Relaxed structures from a DFT study of NH2 adsorbed on Ru(0001), with a quarter layer of O in hcp hollows (2×2)

They can include metastable forms and reference structures, such as a clean host or a free molecule. Learned potentials proposed many of the starting structures, and made any amorphous part.

A slab (H2NO4Ru64), relaxed in r2SCAN+rVV10 with the first 32 atoms held:
71
Lattice="10.788 0 0 -5.394 9.3427 0 0 0 24" pbc="T T F"
Ru 0 1.557 5
Ru 2.697 1.557 5
Ru 5.394 1.557 5
Ru 8.091 1.557 5
Ru -1.349 3.893 5
Ru 1.349 3.893 5
Ru 4.045 3.893 5
Ru 6.743 3.893 5
Ru -2.697 6.229 5
Ru 0 6.229 5
Ru 2.697 6.229 5
Ru 5.394 6.229 5
Ru -4.045 8.564 5
Ru -1.349 8.564 5
Ru 1.349 8.564 5
Ru 4.045 8.564 5
Ru 1.349 0.779 7.126
Ru 4.045 0.779 7.126
Ru 6.743 0.779 7.126
Ru 9.44 0.779 7.126
Ru 0 3.114 7.126
Ru 2.697 3.114 7.126
Ru 5.394 3.114 7.126
Ru 8.091 3.114 7.126
Ru -1.349 5.45 7.126
Ru 1.349 5.45 7.126
Ru 4.045 5.45 7.126
Ru 6.743 5.45 7.126
Ru -2.697 7.786 7.126
Ru 0 7.786 7.126
Ru 2.697 7.786 7.126
Ru 5.394 7.786 7.126
Ru 0 1.563 9.224
Ru 5.4 1.554 9.215
Ru -2.685 6.225 9.216
Ru 2.704 6.225 9.217
Ru 2.704 1.532 9.267
Ru 8.096 1.533 9.27
Ru -1.32 3.887 9.263
Ru 1.314 3.892 9.26
Ru 4.077 3.898 9.267
Ru 6.722 3.902 9.273
Ru -0.01 6.2 9.255
Ru 5.396 6.198 9.272
Ru -4.019 8.556 9.262
Ru -1.378 8.581 9.265
Ru 1.376 8.579 9.263
Ru 4.019 8.573 9.265
Ru 1.427 0.693 11.339
Ru 2.668 3.121 11.303
Ru 8.126 3.115 11.271
Ru 1.28 5.474 11.311
Ru -0.002 7.793 11.255
Ru 5.393 7.78 11.263
Ru 3.97 0.738 11.357
Ru 6.822 0.735 11.36
Ru 9.354 0.721 11.354
Ru 5.393 3.196 11.362
Ru -1.253 5.409 11.356
Ru 4.139 5.4 11.363
Ru 6.673 5.398 11.358
Ru -2.691 7.866 11.364
Ru 2.698 7.886 11.359
Ru 0.05 3.212 11.524
O -0.021 1.416 12.514
O 5.399 1.552 12.495
O -2.688 6.21 12.489
O 2.714 6.239 12.493
N 1.56 3.4 13.032
H 1.7 4.245 13.58
H 1.432 2.615 13.666

A slab (H2NO4Ru64), relaxed in rev-vdW-DF2 with the first 32 atoms held:
71
Lattice="10.8452 0 0 -5.4226 9.3922 0 0 0 24.1272" pbc="T T F"
Ru 0 1.565 5.027
Ru 2.711 1.565 5.027
Ru 5.423 1.565 5.027
Ru 8.134 1.565 5.027
Ru -1.356 3.914 5.027
Ru 1.356 3.914 5.027
Ru 4.066 3.914 5.027
Ru 6.779 3.914 5.027
Ru -2.711 6.262 5.027
Ru 0 6.262 5.027
Ru 2.711 6.262 5.027
Ru 5.423 6.262 5.027
Ru -4.066 8.609 5.027
Ru -1.356 8.609 5.027
Ru 1.356 8.609 5.027
Ru 4.066 8.609 5.027
Ru 1.356 0.783 7.164
Ru 4.066 0.783 7.164
Ru 6.779 0.783 7.164
Ru 9.49 0.783 7.164
Ru 0 3.131 7.164
Ru 2.711 3.131 7.164
Ru 5.423 3.131 7.164
Ru 8.134 3.131 7.164
Ru -1.356 5.479 7.164
Ru 1.356 5.479 7.164
Ru 4.066 5.479 7.164
Ru 6.779 5.479 7.164
Ru -2.711 7.827 7.164
Ru 0 7.827 7.164
Ru 2.711 7.827 7.164
Ru 5.423 7.827 7.164
Ru 2.736 1.54 9.31
Ru 8.147 1.54 9.314
Ru 0.004 1.565 9.265
Ru 5.422 1.555 9.273
Ru -1.326 3.923 9.319
Ru 1.336 3.934 9.312
Ru 4.088 3.925 9.314
Ru 6.771 3.934 9.307
Ru 0.007 6.239 9.324
Ru 5.426 6.231 9.315
Ru -2.707 6.264 9.267
Ru 2.717 6.258 9.266
Ru -4.033 8.607 9.302
Ru -1.368 8.63 9.307
Ru 1.378 8.618 9.315
Ru 4.04 8.621 9.307
Ru 8.138 3.134 11.326
Ru 5.417 7.825 11.316
Ru -0.019 7.859 11.332
Ru 1.373 0.706 11.368
Ru 6.877 0.736 11.412
Ru 9.406 0.737 11.417
Ru 2.72 3.108 11.368
Ru -0.003 3.225 11.421
Ru 5.46 3.231 11.395
Ru -1.27 5.442 11.419
Ru 1.286 5.44 11.423
Ru 4.147 5.433 11.417
Ru 6.705 5.447 11.422
Ru -2.723 7.92 11.416
Ru 2.708 7.911 11.418
Ru 3.955 0.782 11.588
O -0.007 1.568 12.56
O 5.563 1.606 12.58
O -2.694 6.268 12.555
O 2.72 6.261 12.561
N 3.053 2.011 13.099
H 2.248 1.703 13.655
H 3.806 2.3 13.734

A slab (H2NO4Ru64), relaxed in vdW-DF2 with the first 32 atoms held:
71
Lattice="11.1785 0 0 -5.5893 9.6809 0 0 0 24.8688" pbc="T T F"
Ru 0 1.613 5.181
Ru 2.795 1.613 5.181
Ru 5.589 1.613 5.181
Ru 8.384 1.613 5.181
Ru -1.398 4.034 5.181
Ru 1.398 4.034 5.181
Ru 4.191 4.034 5.181
Ru 6.987 4.034 5.181
Ru -2.795 6.455 5.181
Ru 0 6.455 5.181
Ru 2.795 6.455 5.181
Ru 5.589 6.455 5.181
Ru -4.191 8.874 5.181
Ru -1.398 8.874 5.181
Ru 1.398 8.874 5.181
Ru 4.191 8.874 5.181
Ru 1.398 0.807 7.384
Ru 4.191 0.807 7.384
Ru 6.987 0.807 7.384
Ru 9.782 0.807 7.384
Ru 0 3.227 7.384
Ru 2.795 3.227 7.384
Ru 5.589 3.227 7.384
Ru 8.384 3.227 7.384
Ru -1.398 5.647 7.384
Ru 1.398 5.647 7.384
Ru 4.191 5.647 7.384
Ru 6.987 5.647 7.384
Ru -2.795 8.068 7.384
Ru 0 8.068 7.384
Ru 2.795 8.068 7.384
Ru 5.589 8.068 7.384
Ru 0.003 1.613 9.542
Ru 5.587 1.603 9.548
Ru -2.791 6.458 9.543
Ru 2.799 6.45 9.543
Ru 2.823 1.582 9.604
Ru 8.399 1.583 9.603
Ru -1.361 4.046 9.609
Ru 4.216 4.046 9.604
Ru 1.377 4.059 9.605
Ru 6.977 4.058 9.593
Ru 0.009 6.428 9.615
Ru 5.592 6.418 9.603
Ru -4.15 8.87 9.589
Ru -1.413 8.899 9.591
Ru 1.423 8.886 9.606
Ru 4.159 8.889 9.595
Ru 1.408 0.716 11.714
Ru 2.806 3.204 11.717
Ru 8.391 3.232 11.665
Ru 5.634 3.344 11.744
Ru -0.026 8.11 11.673
Ru 5.581 8.064 11.654
Ru 7.098 0.753 11.767
Ru 9.68 0.754 11.773
Ru -0.004 3.34 11.777
Ru -1.299 5.606 11.772
Ru 1.313 5.603 11.781
Ru 4.287 5.593 11.771
Ru 6.898 5.61 11.775
Ru -2.805 8.187 11.774
Ru 2.791 8.167 11.773
Ru 4.046 0.802 11.981
O -0.011 1.618 12.903
O 5.74 1.657 12.923
O -2.78 6.466 12.893
O 2.805 6.453 12.902
N 3.161 2.116 13.518
H 2.363 1.821 14.078
H 3.911 2.405 14.145

A slab (H2NO4Ru64), relaxed in RPBE with the first 32 atoms held:
71
Lattice="10.939 0 0 -5.4695 9.4735 0 0 0 24.336" pbc="T T F"
Ru 0 1.579 5.07
Ru 2.735 1.579 5.07
Ru 5.47 1.579 5.07
Ru 8.204 1.579 5.07
Ru -1.368 3.947 5.07
Ru 1.368 3.947 5.07
Ru 4.102 3.947 5.07
Ru 6.837 3.947 5.07
Ru -2.735 6.316 5.07
Ru 0 6.316 5.07
Ru 2.735 6.316 5.07
Ru 5.469 6.316 5.07
Ru -4.102 8.684 5.07
Ru -1.368 8.684 5.07
Ru 1.368 8.684 5.07
Ru 4.102 8.684 5.07
Ru 1.368 0.79 7.226
Ru 4.102 0.79 7.226
Ru 6.837 0.79 7.226
Ru 9.572 0.79 7.226
Ru 0 3.158 7.226
Ru 2.735 3.158 7.226
Ru 5.469 3.158 7.226
Ru 8.204 3.158 7.226
Ru -1.368 5.526 7.226
Ru 1.368 5.526 7.226
Ru 4.102 5.526 7.226
Ru 6.837 5.526 7.226
Ru -2.735 7.895 7.226
Ru 0 7.895 7.226
Ru 2.735 7.895 7.226
Ru 5.47 7.895 7.226
Ru 0.004 1.578 9.341
Ru 5.469 1.569 9.347
Ru -2.731 6.319 9.342
Ru 2.74 6.311 9.342
Ru 2.76 1.551 9.397
Ru 8.218 1.55 9.396
Ru -1.335 3.959 9.402
Ru 1.348 3.968 9.397
Ru 4.125 3.959 9.398
Ru 6.828 3.97 9.389
Ru 0.008 6.291 9.406
Ru 5.473 6.283 9.397
Ru -4.065 8.682 9.384
Ru -1.382 8.706 9.389
Ru 1.391 8.694 9.398
Ru 4.072 8.697 9.388
Ru 8.209 3.162 11.416
Ru -0.02 7.927 11.424
Ru 5.463 7.893 11.407
Ru 1.38 0.711 11.466
Ru 6.937 0.742 11.508
Ru 9.483 0.742 11.512
Ru 2.746 3.131 11.467
Ru -0.004 3.254 11.519
Ru 5.51 3.261 11.492
Ru -1.281 5.489 11.516
Ru 1.295 5.487 11.522
Ru 4.183 5.481 11.515
Ru 6.762 5.495 11.518
Ru -2.746 7.992 11.514
Ru 2.732 7.98 11.514
Ru 3.982 0.795 11.701
O -0.016 1.579 12.667
O 5.623 1.62 12.688
O -2.718 6.324 12.663
O 2.743 6.318 12.668
N 3.09 2.049 13.229
H 2.292 1.741 13.788
H 3.839 2.341 13.862
